Relaxed point defects in Au3Sc2YO6 (P63/mcm)

Each is one defect in a periodic cell, named by the atoms that it adds and removes. Nearby atoms may have rearranged, and its site needn't be the most stable one. Unless it was free, the lattice is the bulk crystal's, which may come from another functional.

One O vacancy (Au18O35Sc12Y6, charge +2), loosely relaxed in r2SCAN:
71
Lattice="8.6804 5.0116 0 0 10.0233 0 0 0 12.1306" pbc="T T T"
Sc 0.002 6.677 0.002
Sc 5.821 6.668 0.039
Sc 5.827 13.385 0.012
Y 5.775 10.023 0.103
Y 2.895 5.013 0.345
O 7.736 6.667 0.944
O 7.732 13.373 0.936
O 1.897 3.125 1.023
O 1.892 6.896 1.023
O 4.722 8.201 0.97
O 7.83 10.019 1.024
O 4.749 11.863 0.96
O 5.011 5.012 1.061
Au 7.685 6.711 2.986
Au 4.718 8.236 3.006
Au 2.698 10.168 3.037
Au 4.815 11.876 2.998
Au 7.668 13.297 2.98
Au 1.875 3.115 3.053
Au 4.929 5.024 3.076
Au 1.853 6.865 3.054
Au 7.787 10.021 3.053
O 7.627 6.793 5.014
O 4.735 8.281 5.038
O 4.759 11.774 5.033
O 7.624 13.238 5.013
O 1.856 3.229 5.072
O 4.88 5.013 5.081
O 1.855 6.775 5.073
O 2.014 10.015 5.095
O 7.786 10.017 5.074
Y 8.655 5.005 5.955
Sc 2.855 1.648 6.11
Sc 5.765 3.329 6.062
Y 2.857 5.007 6.094
Sc 5.76 6.692 6.055
Sc 2.854 8.367 6.107
Sc 8.649 8.35 6.082
Y 5.765 10.022 6.112
Sc 8.648 11.686 6.078
O 6.651 5.014 7.013
O 0.962 1.737 7.058
O 3.89 3.241 7.071
O 0.831 5.005 7.107
O 3.889 6.778 7.073
O 0.955 8.278 7.057
O 6.774 8.253 7.088
O 3.757 10.021 7.149
O 6.777 11.79 7.089
Au 6.642 5.013 9.027
Au 1.004 1.738 9.075
Au 3.891 3.362 9.091
Au 3.893 6.672 9.094
Au 0.988 8.284 9.074
Au 6.768 8.297 9.126
Au 6.779 11.749 9.123
Au 0.919 5.006 9.156
Au 3.725 10.017 9.193
O 1.057 1.767 11.115
O 3.918 3.444 11.13
O 6.584 5.021 11.057
O 3.926 6.577 11.131
O 1.049 8.252 11.114
O 0.966 5.007 11.216
O 6.788 8.289 11.173
O 6.792 11.751 11.165
O 3.644 10.023 11.278
Y 8.596 5.013 11.783
Sc 2.981 1.867 11.881
Sc 2.977 8.15 11.872
Sc 0.003 3.344 12.126

One O vacancy (Au18O35Sc12Y6, charge +1, atomic moments summing to 0.7 μB), relaxed in r2SCAN:
71
Lattice="8.6804 5.0116 0 0 10.0233 0 0 0 12.1306" pbc="T T T"
Y 2.917 5.013 0.339
Y 8.669 5.011 0.317
Y 5.788 10.025 0.298
O 1.86 3.173 0.991
O 5.05 5.017 1.001
O 1.869 6.866 0.984
O 7.636 6.854 1.01
O 4.722 8.16 0.97
O 7.918 10.025 1.008
O 4.74 11.894 0.976
O 7.631 13.189 1.004
Au 2.218 10.097 2.566
Au 1.832 3.094 3.023
Au 4.993 5.023 3.028
Au 7.654 6.805 3.043
Au 1.836 6.908 3.018
Au 4.673 8.238 3.009
Au 7.879 10.03 3.043
Au 4.708 11.821 3.011
Au 7.636 13.2 3.037
O 4.972 5.014 5.049
O 1.817 6.84 5.046
O 4.719 8.232 5.04
O 4.725 11.814 5.044
O 1.817 3.174 5.051
O 7.629 6.818 5.066
O 2.081 10.026 5.071
O 7.867 10.021 5.069
O 7.627 13.218 5.063
Y 2.872 5.01 5.855
Y 0.014 10.02 5.874
Y 5.775 10.022 5.905
Sc 5.772 3.341 6.143
Sc 5.768 6.679 6.144
Sc 2.859 8.396 6.115
Sc 2.86 11.648 6.126
Sc 8.669 8.346 6.17
Sc 8.668 11.697 6.167
O 3.86 3.315 7.043
O 3.855 6.71 7.039
O 0.961 1.705 7.104
O 0.93 5.01 7.074
O 6.698 5.013 7.071
O 0.964 8.314 7.1
O 6.752 8.314 7.076
O 3.833 10.021 7.124
O 6.751 11.731 7.076
Au 0.975 1.639 9.144
Au 3.87 3.369 9.071
Au 0.977 5.012 9.114
Au 6.785 5.019 9.106
Au 3.86 6.651 9.064
Au 0.976 8.382 9.139
Au 6.745 8.362 9.11
Au 6.74 11.683 9.109
Au 3.805 10.028 9.172
O 3.889 3.4 11.116
O 3.894 6.612 11.107
O 6.76 8.365 11.15
O 6.76 11.68 11.145
O 1.001 1.612 11.203
O 0.998 5.014 11.157
O 6.822 5.014 11.157
O 1 8.411 11.198
O 3.749 10.028 11.252
Sc 2.957 1.801 11.94
Sc 2.964 8.22 11.904
Sc 0.012 3.349 12.01
Sc 0.01 6.679 12.014
Sc 5.831 6.675 12.021
Sc 5.831 13.373 12.011

One Y vacancy (Au18O36Sc12Y5, charge -3), relaxed in r2SCAN:
71
Lattice="8.6804 5.0116 0 0 10.0233 0 0 0 12.1306" pbc="T T T"
Sc 0.007 3.244 0.001
Sc 2.816 8.398 -0.001
Y 5.792 10.02 0.09
O 1.897 3.276 1.032
O 4.896 5.01 1.029
O 1.9 6.74 1.029
O 4.763 8.241 0.992
O 7.845 10.024 0.993
O 4.767 11.799 0.992
O 7.569 6.94 1.076
O 2.23 10.022 1.075
O 7.576 13.112 1.071
Au 1.905 3.29 3.047
Au 4.867 5.012 3.045
Au 1.914 6.713 3.045
Au 7.66 6.793 3.05
Au 4.774 8.265 3.007
Au 2.062 10.028 3.05
Au 7.807 10.026 3.009
Au 4.785 11.766 3.009
Au 7.649 13.241 3.047
O 1.895 3.277 5.091
O 4.895 5.012 5.09
O 1.896 6.743 5.09
O 7.672 6.763 5.092
O 4.764 8.248 5.055
O 2.024 10.024 5.091
O 7.836 10.024 5.057
O 4.766 11.795 5.057
O 7.67 13.28 5.089
Y 5.789 10.022 5.987
Sc 2.893 1.67 6.063
Sc 0.002 3.339 6.062
Y 2.896 5.013 6.142
Sc 0.001 6.683 6.064
Sc 5.79 6.681 6.062
Sc 2.894 8.353 6.062
Y 0.002 10.023 6.062
Sc 5.791 13.364 6.062
O 1.014 1.753 7.036
O 6.66 5.01 7.033
O 1.012 8.271 7.034
O 6.788 8.289 7.037
O 3.788 10.022 7.036
O 6.79 11.758 7.037
O 3.919 3.238 7.069
O 0.847 5.01 7.07
O 3.921 6.787 7.071
Au 1.037 1.787 9.078
Au 3.9 3.264 9.117
Au 0.881 5.003 9.118
Au 6.626 5 9.075
Au 3.914 6.763 9.119
Au 1.029 8.235 9.075
Au 6.772 8.316 9.082
Au 3.82 10.017 9.082
Au 6.781 11.735 9.081
O 6.46 5.009 11.05
O 1.12 8.091 11.049
O 1.113 1.918 11.054
O 3.922 3.233 11.134
O 0.847 5.007 11.135
O 3.926 6.787 11.135
O 6.789 8.293 11.098
O 3.796 10.021 11.098
O 6.792 11.752 11.096
Y 2.898 5.01 12.044
Sc 5.874 6.633 12.126
Sc 0.003 6.775 12.126
Sc 2.815 11.646 12.128
Sc 5.874 13.409 12.129

One Sc vacancy (Au18O36Sc11Y6, charge -3), loosely relaxed in r2SCAN:
71
Lattice="8.6804 5.0116 0 0 10.0233 0 0 0 12.1306" pbc="T T T"
Y 2.7 4.9 0.011
Sc 5.787 13.363 0.032
O 4.804 4.945 0.987
O 1.891 6.794 1.032
O 4.749 8.264 1.026
O 2.042 10.003 1.029
O 4.889 11.707 0.98
O 7.67 13.415 0.983
O 2.174 3.115 1.114
O 7.403 6.585 1.107
O 7.784 10.354 1.109
Au 4.83 4.981 3.009
Au 1.903 6.77 3.046
Au 4.759 8.278 3.041
Au 2.015 10.009 3.045
Au 4.84 11.72 3.002
Au 7.686 13.366 3.007
Au 1.996 3.22 3.075
Au 7.578 6.666 3.072
Au 7.784 10.156 3.071
O 1.876 3.261 5.102
O 4.913 5.019 5.058
O 1.889 6.78 5.088
O 7.67 6.765 5.101
O 4.755 8.262 5.084
O 2.036 10.011 5.088
O 7.817 10.021 5.098
O 4.766 11.774 5.051
O 7.677 13.28 5.056
Sc 5.787 3.34 6.017
Y 5.785 10.025 6.045
Sc 2.889 1.673 6.062
Sc 0 3.342 6.062
Y 2.893 5.013 6.069
Sc 0.001 6.678 6.061
Sc 5.788 6.684 6.063
Sc 2.895 8.353 6.106
Y 0.001 10.022 6.066
O 1.009 1.76 7.025
O 3.923 3.253 7.038
O 0.867 5.009 7.03
O 6.643 4.997 7.038
O 6.799 8.275 7.019
O 6.793 11.792 7.034
O 3.912 6.762 7.072
O 1.005 8.267 7.069
O 3.769 10.032 7.067
Au 6.666 8.23 9.046
Au 1.108 1.672 9.052
Au 3.911 3.275 9.081
Au 6.666 4.988 9.08
Au 0.912 5.136 9.058
Au 3.839 6.709 9.119
Au 0.992 8.354 9.117
Au 3.852 9.991 9.118
Au 6.782 11.787 9.078
O 1.283 1.565 11.011
O 0.898 5.33 11.021
O 6.504 8.127 11.01
O 3.93 3.257 11.095
O 6.639 4.988 11.094
O 3.791 6.696 11.142
O 1.011 8.404 11.14
O 3.88 9.959 11.141
O 6.794 11.807 11.092
Y -0.001 0.225 12.125
Sc 5.718 6.641 12.128
Sc 0.001 6.764 12.124
Sc 2.894 8.355 12.093
Y 5.985 9.912 12.124
Sc 2.962 11.655 12.127

One Au vacancy (Au17O36Sc12Y6, charge -1), loosely relaxed in r2SCAN:
71
Lattice="8.6804 5.0116 0 0 10.0233 0 0 0 12.1306" pbc="T T T"
Sc 0.007 3.334 0.002
Sc 0.004 6.684 -0.001
Y 5.788 10.02 0.037
Sc 2.866 11.634 0.049
Sc 2.867 8.405 0.055
Y 0.043 10.019 0.063
O 1.879 3.264 1.002
O 4.919 5.009 0.993
O 1.879 6.749 1.001
O 7.657 6.772 1.003
O 4.777 8.253 1.01
O 2.034 10.019 0.952
O 7.829 10.021 1.003
O 4.778 11.788 1.005
O 7.655 13.264 1.001
Au 1.895 3.292 3.031
Au 4.885 5.013 3.031
Au 1.895 6.716 3.031
Au 7.661 6.754 3.031
Au 4.784 8.283 3.032
Au 7.801 10.027 3.031
Au 4.786 11.769 3.03
Au 7.657 13.275 3.029
O 1.879 3.265 5.061
O 4.917 5.008 5.069
O 1.878 6.748 5.061
O 7.655 6.774 5.057
O 4.778 8.254 5.054
O 2.032 10.02 5.11
O 7.827 10.02 5.06
O 4.778 11.787 5.056
O 7.653 13.261 5.058
Sc 2.867 8.405 6.007
Y 0.035 10.019 5.993
Y 5.787 10.021 6.028
Sc 2.868 11.636 6.011
Sc 0.005 3.334 6.061
Sc 5.78 3.338 6.084
Y 2.9 5.01 6.102
Sc 0.003 6.684 6.063
Sc 5.779 6.679 6.083
O 0.999 1.767 7.061
O 3.908 3.24 7.066
O 0.855 5.008 7.067
O 6.666 5.009 7.061
O 3.91 6.781 7.066
O 0.997 8.252 7.061
O 6.8 8.273 7.06
O 3.809 10.019 7.069
O 6.801 11.768 7.062
Au 0.993 1.753 9.095
Au 3.896 3.272 9.097
Au 0.885 5.008 9.097
Au 6.69 5.003 9.096
Au 3.906 6.759 9.097
Au 0.986 8.273 9.095
Au 6.784 8.3 9.097
Au 3.847 10.018 9.097
Au 6.792 11.748 9.097
O 1 1.769 11.128
O 3.907 3.238 11.127
O 0.857 5.007 11.127
O 6.667 5.008 11.133
O 3.91 6.779 11.128
O 1 8.247 11.129
O 6.801 8.274 11.133
O 3.812 10.018 11.125
O 6.802 11.766 11.131
Sc 5.781 3.337 12.107
Y 2.9 5.007 12.093
Sc 5.78 6.68 12.109

One interstitial O atom (Au18O37Sc12Y6, charge -2), loosely relaxed in r2SCAN:
73
Lattice="8.6804 5.0116 0 0 10.0233 0 0 0 12.1306" pbc="T T T"
Y 2.896 5.008 0.294
Y 5.79 10.024 0.332
Y 0.004 0.004 0.781
O 7.561 6.945 0.946
O 2.239 10.018 0.949
O 1.826 3.159 0.982
O 5.027 5.014 0.979
O 1.834 6.856 0.979
O 4.719 8.168 0.956
O 7.933 10.023 0.959
O 4.718 11.88 0.96
O 7.568 13.102 0.958
O 0.017 0.032 3.03
Au 1.83 3.167 3.021
Au 5 5.022 3.019
Au 1.857 6.828 3.02
Au 7.42 7.148 3.02
Au 4.716 8.178 3.019
Au 2.491 9.991 3.021
Au 7.935 10.02 3.019
Au 4.715 11.879 3.019
Au 7.443 12.874 3.018
O 1.827 3.159 5.059
O 5.023 5.013 5.059
O 1.835 6.853 5.059
O 7.561 6.947 5.093
O 4.719 8.169 5.081
O 2.241 10.018 5.091
O 7.932 10.023 5.078
O 4.719 11.878 5.078
O 7.566 13.097 5.078
Y 0.004 0.002 5.293
Y 2.894 5.009 5.749
Y 5.79 10.024 5.706
Sc 5.81 6.68 6.213
Sc 8.674 8.33 6.208
Sc 2.885 8.368 6.214
Sc 2.881 11.675 6.207
Sc 8.676 11.711 6.207
Sc 5.81 13.367 6.206
O 0.944 1.631 7.024
O 6.796 5.01 7.019
O 0.946 8.386 7.02
O 3.851 3.36 7.055
O 0.99 5.012 7.057
O 3.845 6.655 7.057
O 6.729 8.4 7.066
O 3.914 10.026 7.066
O 6.73 11.652 7.064
Au 0.922 1.588 9.085
Au 3.846 3.373 9.084
Au 1.009 5.014 9.085
Au 6.834 5.011 9.079
Au 3.834 6.633 9.084
Au 0.932 8.418 9.081
Au 6.732 8.409 9.084
Au 3.926 10.031 9.084
Au 6.721 11.636 9.085
O 0.948 1.635 11.144
O 3.85 3.361 11.114
O 0.992 5.012 11.114
O 6.78 5.01 11.137
O 3.844 6.653 11.112
O 0.955 8.375 11.14
O 6.731 8.401 11.103
O 3.913 10.027 11.103
O 6.73 11.651 11.104
Sc 5.81 6.68 11.951
Sc 8.675 8.33 11.958
Sc 2.885 8.368 11.952
Sc 2.881 11.676 11.96
Sc 8.677 11.714 11.957
Sc 5.811 13.369 11.958

One interstitial O atom (Au18O37Sc12Y6, charge -1, atomic moments summing to 1 μB), loosely relaxed in r2SCAN:
73
Lattice="8.6804 5.0116 0 0 10.0233 0 0 0 12.1306" pbc="T T T"
Y 2.891 4.998 0.285
Y 5.791 10.023 0.298
Y 0.014 0.02 0.633
O 1.823 3.153 0.985
O 5.017 5.01 0.98
O 1.837 6.845 0.981
O 7.542 6.929 0.97
O 4.725 8.177 0.968
O 2.234 9.992 0.971
O 7.923 10.018 0.973
O 4.721 11.867 0.973
O 7.588 13.135 0.977
O 0.178 0.322 3.019
Au 1.835 3.182 3.02
Au 4.981 5.008 3.019
Au 1.855 6.811 3.02
Au 7.355 7.054 3.019
Au 4.751 8.224 3.019
Au 2.435 9.894 3.02
Au 7.913 10.012 3.019
Au 4.718 11.858 3.019
Au 7.497 12.971 3.018
O 1.823 3.152 5.055
O 5.015 5.008 5.057
O 1.836 6.844 5.058
O 7.541 6.928 5.068
O 4.724 8.176 5.07
O 2.233 9.992 5.068
O 7.922 10.018 5.066
O 4.72 11.866 5.066
O 7.588 13.134 5.06
Y 0.013 0.019 5.408
Y 5.79 10.022 5.741
Y 2.89 4.999 5.755
Sc 0 6.699 6.195
Sc 5.797 6.673 6.217
Sc 8.672 8.335 6.198
Sc 2.886 8.354 6.217
Sc 2.887 11.675 6.198
Sc 5.807 13.37 6.194
O 0.934 1.615 7.014
O 6.799 5.01 7.021
O 0.945 8.388 7.022
O 3.854 3.343 7.052
O 0.974 5.006 7.052
O 3.843 6.653 7.056
O 6.738 8.38 7.064
O 3.894 10.023 7.064
O 6.74 11.67 7.058
Au 0.915 1.579 9.085
Au 3.847 3.355 9.084
Au 0.992 5.006 9.084
Au 6.834 5.011 9.084
Au 3.833 6.634 9.084
Au 0.929 8.419 9.085
Au 6.741 8.398 9.084
Au 3.911 10.033 9.085
Au 6.732 11.654 9.084
O 3.855 3.342 11.116
O 0.976 5.006 11.116
O 6.799 5.01 11.146
O 3.844 6.652 11.114
O 0.946 8.389 11.147
O 6.739 8.382 11.105
O 3.894 10.024 11.105
O 6.742 11.669 11.111
O 0.936 1.614 11.156
Sc 0.001 6.7 11.972
Sc 5.798 6.674 11.951
Sc 8.673 8.335 11.97
Sc 2.887 8.355 11.952
Sc 2.888 11.676 11.972
Sc 5.808 13.371 11.973

One interstitial Y atom (Au18O36Sc12Y7, charge +3), loosely relaxed in r2SCAN:
73
Lattice="8.6804 5.0116 0 0 10.0233 0 0 0 12.1306" pbc="T T T"
Y 8.632 5.018 0.016
Sc 8.633 8.365 0.01
Sc 8.633 11.693 0.019
Sc 5.736 3.347 0.083
Y 2.84 5.012 0.051
Sc 5.726 6.683 0.085
O 2.05 10.029 0.842
O 1.858 3.166 0.948
O 1.858 6.852 0.95
O 7.703 10.024 0.971
O 4.635 11.61 1.044
O 4.853 5.016 1.089
O 7.62 6.789 1.069
O 4.628 8.451 1.06
O 7.638 13.273 1.065
Y 3.447 10.06 2.429
Au 1.952 3.22 2.974
Au 1.934 6.766 2.973
Au 7.737 10.01 3.002
Au 4.87 5.016 3.112
Au 7.617 6.815 3.086
Au 5.047 7.97 3.075
Au 5.115 12.127 3.059
Au 7.712 13.269 3.085
Au 0.856 10.185 3.597
O 2.668 9.981 4.569
O 1.99 3.299 4.996
O 1.987 6.687 4.994
O 7.817 10.007 5.026
O 4.949 5.002 5.13
O 7.7 6.694 5.114
O 4.989 8.23 5.089
O 4.988 11.771 5.076
O 7.746 13.357 5.114
Sc 3.016 8.311 5.903
Sc 3.022 11.698 5.911
Sc 0.081 3.333 5.974
Sc 0.083 6.67 5.964
Sc 5.84 6.661 6.142
Sc 5.851 13.354 6.102
Y 2.945 4.994 6.243
Y 5.897 10.011 6.289
Y 8.644 4.996 6.485
O 3.745 10.006 6.941
O 1.174 1.756 6.964
O 1.173 8.24 6.97
O 3.965 3.17 7.062
O 0.859 4.998 7.05
O 3.95 6.821 7.07
O 6.948 8.21 7.103
O 6.953 11.816 7.089
O 6.613 4.988 7.201
Au 1.041 1.767 9.005
Au 1.029 8.251 9.01
Au 3.762 10.003 8.954
Au 3.917 3.255 9.092
Au 0.873 5 9.095
Au 3.919 6.762 9.098
Au 6.839 8.222 9.121
Au 6.856 11.825 9.11
Au 6.615 4.996 9.224
O 0.887 1.765 11.04
O 0.889 8.267 11.046
O 3.733 10.019 10.972
O 3.918 3.304 11.131
O 0.823 5.013 11.145
O 3.915 6.729 11.137
O 6.761 8.18 11.149
O 6.768 11.872 11.142
O 6.571 5.015 11.248
Sc 2.798 1.699 11.805
Sc 2.797 8.33 11.827
Y 5.781 10.029 11.834

One interstitial Sc atom (Au18O36Sc13Y6, charge +3), loosely relaxed in r2SCAN:
73
Lattice="8.6804 5.0116 0 0 10.0233 0 0 0 12.1306" pbc="T T T"
Sc 2.904 1.693 0.074
Sc 5.772 3.349 0.076
Sc 0.017 3.359 0.074
Sc 0.017 6.669 0.079
Sc 5.772 6.68 0.079
Sc 2.906 8.336 0.077
O 1.901 3.289 1.023
O 4.889 5.014 1.024
O 7.768 6.597 1.018
O 1.902 6.74 1.022
O 4.815 8.335 1.01
O 1.825 10.023 1.012
O 7.743 10.025 1.007
O 4.814 11.718 1.005
O 7.775 13.462 1.015
Sc 0.004 0.007 1.926
Au 4.816 8.333 3.043
Au 7.738 10.018 3.04
Au 4.815 11.705 3.039
Au 1.914 3.31 3.051
Au 4.867 5.013 3.052
Au 1.914 6.721 3.051
Au 7.497 7.03 3.093
Au 2.344 9.999 3.089
Au 7.517 13.002 3.091
O 1.904 3.291 5.071
O 4.879 5.007 5.074
O 1.904 6.725 5.074
O 7.667 6.762 5.082
O 4.803 8.311 5.07
O 2.028 10.016 5.08
O 7.757 10.017 5.069
O 4.804 11.721 5.069
O 7.666 13.269 5.083
Sc 0.003 3.359 6.038
Sc 0.001 6.655 6.039
Sc 5.768 6.688 6.043
Sc 2.914 8.336 6.042
Sc 2.913 11.701 6.036
Sc 5.769 13.348 6.038
Y 2.896 5.009 6.194
Y 0.001 10.018 6.193
Y 5.789 10.019 6.272
O 1.039 1.793 7.039
O 6.611 5.003 7.042
O 1.033 8.226 7.042
O 3.928 3.214 7.091
O 0.825 5.007 7.093
O 3.932 6.804 7.097
O 6.827 8.218 7.105
O 3.71 10.018 7.104
O 6.828 11.819 7.106
Au 1.134 1.954 9.037
Au 6.437 5.001 9.04
Au 1.127 8.066 9.038
Au 3.922 3.237 9.119
Au 0.849 5.006 9.121
Au 3.94 6.805 9.127
Au 6.818 8.229 9.132
Au 3.722 10.013 9.132
Au 6.836 11.821 9.132
Y 0.004 10.024 10.924
O 1.089 1.882 11.074
O 6.515 5.012 11.075
O 1.089 8.142 11.073
O 3.939 3.208 11.156
O 0.813 5.013 11.159
O 3.943 6.823 11.162
O 6.857 8.176 11.172
O 3.655 10.024 11.171
O 6.861 11.878 11.172
Y 5.792 10.026 11.893
Y 2.9 5.014 11.999

One interstitial Sc atom (Au18O36Sc13Y6, charge +2, atomic moments summing to 0.8 μB), relaxed in r2SCAN:
73
Lattice="8.6804 5.0116 0 0 10.0233 0 0 0 12.1306" pbc="T T T"
Sc 2.904 1.68 0.082
Sc 5.778 3.339 0.084
Sc 0.009 3.351 0.082
Sc 0.01 6.669 0.087
Sc 5.778 6.683 0.083
Sc 2.905 8.341 0.087
O 1.899 3.282 1.026
O 4.894 5.012 1.025
O 1.9 6.738 1.026
O 4.815 8.333 1.001
O 7.741 10.023 1.001
O 4.815 11.713 1.001
O 7.69 6.733 1.087
O 1.985 10.024 1.085
O 7.696 13.325 1.079
Sc 0.003 0.008 1.592
Au 4.817 8.336 3.036
Au 7.73 10.021 3.038
Au 4.819 11.702 3.039
Au 1.928 3.333 3.058
Au 4.842 5.015 3.057
Au 1.928 6.697 3.058
Au 7.557 6.961 3.14
Au 2.253 10.023 3.137
Au 7.556 13.084 3.132
O 1.918 3.315 5.081
O 4.854 5.009 5.081
O 1.918 6.705 5.082
O 7.685 6.742 5.136
O 4.805 8.315 5.068
O 2.003 10.022 5.133
O 7.757 10.019 5.07
O 4.805 11.724 5.07
O 7.68 13.295 5.13
Sc 2.911 1.68 6.021
Sc 0.005 3.359 6.024
Sc 0.003 6.66 6.019
Sc 5.772 6.689 6.021
Sc 2.913 8.34 6.02
Sc 5.772 13.353 6.02
Y 2.897 5.012 6.24
Y 0.003 10.021 6.24
Y 5.789 10.021 6.26
O 1.056 1.821 7.043
O 6.581 5.007 7.041
O 1.05 8.201 7.041
O 3.937 3.206 7.1
O 0.812 5.01 7.101
O 3.941 6.819 7.102
O 6.823 8.228 7.1
O 3.719 10.02 7.1
O 6.826 11.816 7.101
Au 1.168 2.012 9.04
Au 6.357 5.002 9.037
Au 1.162 8 9.036
Au 3.92 3.227 9.127
Au 0.837 5.003 9.128
Au 3.939 6.81 9.13
Au 6.812 8.235 9.123
Au 3.728 10.01 9.123
Au 6.827 11.812 9.122
Y 0.004 10.012 10.688
O 1.078 1.858 11.09
O 6.529 5.01 11.085
O 1.085 8.149 11.084
O 3.935 3.211 11.161
O 0.82 5.009 11.162
O 3.938 6.813 11.163
O 6.853 8.18 11.154
O 3.662 10.02 11.155
O 6.857 11.867 11.154
Y 5.791 10.023 11.911
Y 2.898 5.012 12.028

One interstitial Au atom (Au19O36Sc12Y6, charge +1), relaxed in r2SCAN:
73
Lattice="8.6804 5.0116 0 0 10.0233 0 0 0 12.1306" pbc="T T T"
Y 0.004 0.002 0.13
Y 2.898 5.017 0.23
Y 5.788 10.017 0.176
O 1.844 3.189 0.985
O 5.011 5.012 0.985
O 1.837 6.845 0.986
O 7.613 6.899 0.979
O 4.734 8.194 0.983
O 2.18 10.044 0.98
O 7.89 10.021 0.986
O 4.739 11.838 0.987
O 7.58 13.135 0.98
Au 1.86 3.224 3.017
Au 4.982 5.022 3.016
Au 1.859 6.823 3.016
Au 7.505 7.189 3.018
Au 4.724 8.171 3.014
Au 7.864 10.011 3.015
Au 2.508 10.113 3.017
Au 4.753 11.801 3.015
Au 7.372 12.805 3.017
Au 8.665 14.942 3.017
O 1.843 3.186 5.049
O 5.012 5.009 5.046
O 1.837 6.844 5.046
O 4.732 8.187 5.045
O 7.895 10.018 5.044
O 4.736 11.842 5.043
O 7.614 6.896 5.056
O 2.18 10.043 5.054
O 7.582 13.134 5.054
Y 2.898 5.016 5.798
Y 5.787 10.015 5.835
Y 0.004 0.002 5.906
Sc 2.904 1.679 6.172
Sc 0.007 3.351 6.17
Sc 0.001 6.669 6.169
Sc 5.781 6.686 6.16
Sc 2.906 8.347 6.161
Sc 5.78 13.357 6.172
O 0.974 1.682 7.049
O 3.866 3.338 7.047
O 0.962 5.015 7.047
O 6.741 5.011 7.045
O 3.865 6.691 7.047
O 0.974 8.341 7.044
O 6.757 8.345 7.051
O 3.855 10.022 7.051
O 6.752 11.689 7.053
Au 0.962 1.663 9.083
Au 3.861 3.353 9.081
Au 0.976 5.019 9.081
Au 6.762 5.012 9.083
Au 3.855 6.674 9.081
Au 0.965 8.359 9.082
Au 6.746 8.365 9.078
Au 3.879 10.022 9.078
Au 6.739 11.667 9.078
O 0.974 1.682 11.116
O 3.867 3.338 11.116
O 0.96 5.016 11.116
O 6.743 5.012 11.12
O 3.866 6.693 11.115
O 0.973 8.343 11.121
O 6.762 8.34 11.105
O 3.848 10.023 11.104
O 6.756 11.698 11.103
Sc 2.903 1.68 11.994
Sc 0.007 3.351 11.997
Sc 0.001 6.672 11.996
Sc 5.782 6.687 12.004
Sc 2.905 8.349 12.004
Sc 5.781 13.359 11.993

O in place of one Y atom (Au18O37Sc12Y5, charge -3), loosely relaxed in r2SCAN:
72
Lattice="8.6804 5.0116 0 0 10.0233 0 0 0 12.1306" pbc="T T T"
Sc 2.836 8.414 0.001
Y 5.795 10.043 0.143
O 7.914 13.722 0.433
O 1.903 3.302 1.002
O 4.906 5.007 1.012
O 1.876 6.754 1.013
O 4.757 8.248 1
O 7.878 10.009 0.988
O 4.724 11.828 0.99
O 7.56 6.974 1.09
O 2.249 10.038 1.087
O 7.332 12.698 1.354
Au 1.936 3.369 3.017
Au 4.83 5.015 3.024
Au 1.912 6.701 3.026
Au 4.802 8.334 3.01
Au 7.776 10.003 3.009
Au 4.762 11.742 3.01
Au 7.683 6.773 3.061
Au 2.007 10.049 3.058
Au 7.594 13.169 3.254
O 1.952 3.391 5.058
O 4.802 5.023 5.066
O 1.938 6.677 5.067
O 7.755 6.668 5.101
O 4.833 8.383 5.051
O 7.718 10.046 5.061
O 1.888 10.056 5.097
O 4.829 11.713 5.062
O 7.756 13.448 5.21
Sc 2.894 1.695 5.909
Sc 0.011 3.362 5.908
Sc 5.797 6.7 5.899
Sc 2.891 8.38 5.901
Sc 5.785 3.366 5.96
Sc 0.012 6.701 5.962
Y 5.787 10.037 6.331
Y 2.902 5.041 6.367
Y 0.023 0.047 6.46
O 1.09 1.902 7.029
O 3.955 3.193 7.037
O 0.775 5.029 7.037
O 6.549 5.05 6.999
O 3.967 6.886 7.028
O 1.089 8.203 7.003
O 6.851 8.207 7.023
O 3.671 10.043 7.025
O 6.84 11.861 7.044
Au 6.523 5.048 9.018
Au 1.106 8.18 9.022
Au 1.07 1.858 9.065
Au 3.909 3.252 9.081
Au 0.848 5.013 9.08
Au 3.943 6.835 9.085
Au 6.794 8.296 9.069
Au 3.775 10.034 9.071
Au 6.799 11.785 9.078
O 1.104 1.917 11.044
O 6.321 5.09 10.968
O 1.246 8.02 10.969
O 3.923 3.251 11.097
O 0.848 5.026 11.098
O 3.933 6.816 11.114
O 6.78 8.324 11.09
O 3.814 10.035 11.092
O 6.762 11.716 11.092
Y 2.904 5.036 12.009
Sc 0.021 6.79 12.048
Sc 2.815 1.631 12.124
Sc -0.001 3.254 12.125
Sc 5.864 3.415 12.052
Sc 5.865 6.666 12.129
